Relaxed structures: F-43m AgI(110) on P63/mmc InGaO3(10-12)

3 cells of AgI(110) on 2 of InGaO3(10-12), with [001] along [1-210]; the film is strained by +2.0% and −3.5% in the plane and +0.6% along its normal. The learned potential PET-MAD placed the film on the substrate, for up to three pairs of terminations. DFT then relaxed up to 6 Å on each side of the interface, with the rest of the substrate held and the rest of the film rigid, and the same atoms of each slab alone.

The interface (24 Ag, 28 Ga, 24 I, 28 In and 84 O atoms), relaxed in r2SCAN+rVV10:
188
Lattice="6.643 0 0 0 13.3323 0 0 0 50.4" pbc="T T F"
O 1.644 6.358 7.021
O 4.965 6.358 7.021
O 1.664 2.352 7.307
O 4.986 2.352 7.307
O 3.318 10.963 7.793
O 6.639 10.963 7.793
Ga 0.003 2.117 7.967
Ga 3.325 2.117 7.967
In 3.307 5.934 8.065
In 6.628 5.934 8.065
In 1.659 12.188 8.446
In 4.98 12.188 8.446
O -0.001 0.28 8.62
O 3.321 0.28 8.62
Ga 0 9.484 8.913
Ga 3.322 9.484 8.913
O 3.319 7.758 9.487
O 6.641 7.758 9.487
O 0.001 3.117 9.607
O 3.323 3.117 9.607
O 1.665 5.364 9.585
O 4.987 5.364 9.585
O 1.662 10.02 9.67
O 4.983 10.02 9.67
Ga 1.662 3.62 10.407
Ga 4.984 3.62 10.407
O 1.662 12.451 10.595
O 4.983 12.451 10.595
In 0.001 0.505 10.888
In 3.322 0.505 10.888
In 1.659 7.049 10.857
In 4.981 7.049 10.857
O 1.663 1.823 11.297
O 4.984 1.823 11.297
Ga 1.661 10.677 11.449
Ga 4.983 10.677 11.449
O 1.661 8.874 12.143
O 4.982 8.874 12.143
O 1.66 4.423 12.185
O 4.982 4.423 12.185
O 0 6.609 12.179
O 3.321 6.609 12.179
O 0.001 11.049 12.242
O 3.322 11.049 12.242
O 0 0.339 13.073
O 3.322 0.339 13.073
Ga 0 4.827 13.052
Ga 3.322 4.827 13.052
In 1.661 1.701 13.485
In 4.982 1.701 13.485
In 0 8.367 13.485
In 3.322 8.367 13.485
O 0 3.063 13.896
O 3.322 3.063 13.896
Ga 0 11.907 13.917
Ga 3.322 11.907 13.917
O 0 5.655 14.782
O 3.322 5.655 14.782
O 1.661 7.832 14.803
O 4.982 7.832 14.803
O 0 10.143 14.761
O 3.322 10.143 14.761
O 1.661 12.321 14.782
O 4.982 12.321 14.782
Ga 1.661 6.069 15.647
Ga 4.982 6.069 15.647
O 1.661 1.58 15.668
O 4.982 1.58 15.668
In 0 2.942 16.08
In 3.322 2.942 16.08
In 1.661 9.608 16.08
In 4.982 9.608 16.08
O 1.661 4.305 16.491
O 4.982 4.305 16.491
Ga 1.661 13.148 16.512
Ga 4.982 13.148 16.512
O 0 0.23 17.377
O 3.322 0.23 17.377
O 1.661 6.896 17.377
O 4.982 6.896 17.377
O 0 9.074 17.398
O 3.322 9.074 17.398
O 1.661 11.385 17.356
O 4.982 11.385 17.356
Ga 0 7.31 18.242
Ga 3.322 7.31 18.242
O 0 2.821 18.263
O 3.322 2.821 18.263
In 1.661 4.184 18.675
In 4.982 4.184 18.675
In 0 10.85 18.675
In 3.322 10.85 18.675
Ga 0 1.057 19.107
Ga 3.322 1.057 19.107
O 0 5.546 19.086
O 3.322 5.546 19.086
O 1.66 1.496 19.938
O 3.319 8.143 19.935
O 0.011 8.154 19.93
O 4.982 1.479 19.953
O 1.662 10.325 19.995
O 4.981 10.331 19.998
O 3.322 12.611 19.977
O 6.637 12.609 19.98
Ga 4.986 8.547 20.733
Ga 1.667 8.528 20.761
O 1.663 4.071 20.889
O 4.982 4.074 20.881
In 0.01 5.424 21.276
In 3.32 5.434 21.27
In 1.658 12.097 21.301
In 4.976 12.118 21.309
O 4.998 6.792 21.585
Ga 1.656 2.271 21.724
Ga 4.979 2.272 21.716
O 1.657 6.795 21.673
O 1.651 0.514 22.459
O 4.977 0.52 22.515
O 1.676 9.316 22.47
O 4.987 9.278 22.478
O 3.327 2.682 22.58
O 6.627 2.71 22.568
O 3.324 11.505 22.707
O 6.633 11.484 22.71
Ga 0.018 9.728 23.257
Ga 3.319 9.766 23.309
O 3.368 5.519 23.486
O 6.623 5.554 23.551
In 5 7.002 23.735
In 1.684 6.92 23.909
In 6.598 0.037 23.978
In 3.26 0.064 23.993
Ga 3.311 3.741 24.167
Ga 6.636 3.749 24.171
O 0.012 8.228 24.342
O 3.357 8.2 24.286
O 1.647 3.485 24.805
O 4.98 3.504 24.902
O 4.931 12.983 25.081
O 1.588 13.158 25.095
I 2.514 10.668 26.49
I 2.563 6.09 26.807
Ag 4.459 3.906 27.201
Ag 4.635 12.77 27.265
I 2.893 1.643 27.37
Ag 3.673 8.541 27.698
Ag 1.518 10.142 29.058
I 5.995 8.203 29.168
Ag 0.961 1.388 29.325
I 6.171 3.812 29.339
Ag 1.206 6.067 29.29
I 6.226 12.322 29.394
I 2.765 1.454 31.577
Ag 4.497 3.676 31.579
I 2.765 5.898 31.577
Ag 4.497 8.12 31.579
I 2.765 10.342 31.577
Ag 4.497 12.564 31.579
Ag 1.176 1.454 33.895
I 6.086 3.676 33.893
Ag 1.176 5.898 33.895
I 6.086 8.12 33.893
Ag 1.176 10.342 33.895
I 6.086 12.564 33.893
I 2.765 1.454 36.21
Ag 4.497 3.676 36.211
I 2.765 5.898 36.21
Ag 4.497 8.12 36.211
I 2.765 10.342 36.21
Ag 4.497 12.564 36.211
Ag 1.176 1.454 38.528
I 6.086 3.676 38.526
Ag 1.176 5.898 38.528
I 6.086 8.12 38.526
Ag 1.176 10.342 38.528
I 6.086 12.564 38.526
I 2.916 1.314 40.735
I 2.916 5.758 40.735
I 2.916 10.202 40.735
Ag 4.71 3.451 41.024
Ag 4.71 7.895 41.024
Ag 4.71 12.339 41.024
Ag 0.484 1.933 41.938
Ag 0.484 6.377 41.938
Ag 0.484 10.821 41.938
I 6.133 4.114 43.307
I 6.133 8.558 43.307
I 6.133 13.002 43.307

The strained slab of F-43m AgI(110) alone (24 Ag and 24 I atoms), relaxed in r2SCAN+rVV10:
48
Lattice="6.643 0 0 0 13.3323 0 0 0 30.24" pbc="T T F"
I 2.733 1.859 6.888
I 2.734 6.299 6.886
I 2.732 10.744 6.885
Ag 3.708 8.558 8.248
Ag 3.706 13.002 8.249
Ag 3.705 4.115 8.259
Ag 1.308 1.213 9.158
Ag 1.308 5.661 9.157
Ag 1.309 10.103 9.157
I 6.145 3.533 9.434
I 6.144 7.977 9.433
I 6.143 12.42 9.432
I 2.678 1.452 11.644
Ag 4.41 3.675 11.646
I 2.678 5.897 11.644
Ag 4.41 8.119 11.646
I 2.678 10.341 11.644
Ag 4.41 12.563 11.646
Ag 1.089 1.452 13.962
I 6 3.675 13.96
Ag 1.089 5.896 13.962
I 6 8.119 13.96
Ag 1.089 10.341 13.962
I 6 12.563 13.96
I 2.678 1.452 16.277
Ag 4.41 3.675 16.278
I 2.678 5.897 16.277
Ag 4.41 8.119 16.278
I 2.678 10.341 16.277
Ag 4.41 12.563 16.278
Ag 1.089 1.452 18.595
I 6 3.675 18.593
Ag 1.089 5.896 18.595
I 6 8.119 18.593
Ag 1.089 10.341 18.595
I 6 12.563 18.593
I 2.83 1.313 20.802
I 2.83 5.757 20.802
I 2.83 10.201 20.802
Ag 4.623 3.45 21.091
Ag 4.623 7.894 21.091
Ag 4.623 12.338 21.091
Ag 0.398 1.932 22.005
Ag 0.398 6.376 22.005
Ag 0.398 10.82 22.005
I 6.047 4.113 23.374
I 6.047 8.557 23.374
I 6.047 13.001 23.374
